Relaxed crystal structures

Y2Cr2O7 (I41/a), relaxed in r2SCAN+U:
{"group": "I4_1/a", "origin": 2, "cell": {"a": 7.036, "c": 9.936}, "sites": [["Y", "8c", 0, 0, 0], ["Cr", "8d", 0, 0, 0.5], ["O", "4a", 0, 0.25, 0.125], ["O", "8e", 0, 0.25, 0.422], ["O", "16f", 0.2021, 0.0471, 0.6306]]}

Y2CrO6 (I-42m), relaxed in r2SCAN+U:
{"group": "I-42m", "cell": {"a": 4.058, "c": 14.785}, "sites": [["Y", "4e", 0, 0, 0.3191], ["Cr", "2a", 0, 0, 0], ["O", "4d", 0, 0.5, 0.25], ["O", "8i", 0.2285, 0.2285, 0.0662]]}

Y2Cr3O12 (Fddd), relaxed in r2SCAN+U:
{"group": "Fddd", "origin": 2, "cell": {"a": 6.216, "b": 10.085, "c": 30.188}, "sites": [["Y", "16g", 0.125, 0.125, 0.2948], ["Cr", "8a", 0.125, 0.125, 0.125], ["Cr", "16g", 0.125, 0.125, 0.4607], ["O", "32h", 0.0245, 0.2808, 0.3434], ["O", "32h", 0.0349, 0.2867, 0.6808], ["O", "32h", 0.0451, 0.2837, 0.0092]]}

Y2Ge2O7 (Fd-3m), relaxed in r2SCAN+U:
{"group": "Fd-3m", "origin": 2, "cell": {"a": 9.915}, "sites": [["Y", "16d", 0.5, 0.5, 0.5], ["Ge", "16c", 0, 0, 0], ["O", "48f", 0.3264, 0.125, 0.125], ["O", "8b", 0.375, 0.375, 0.375]]}
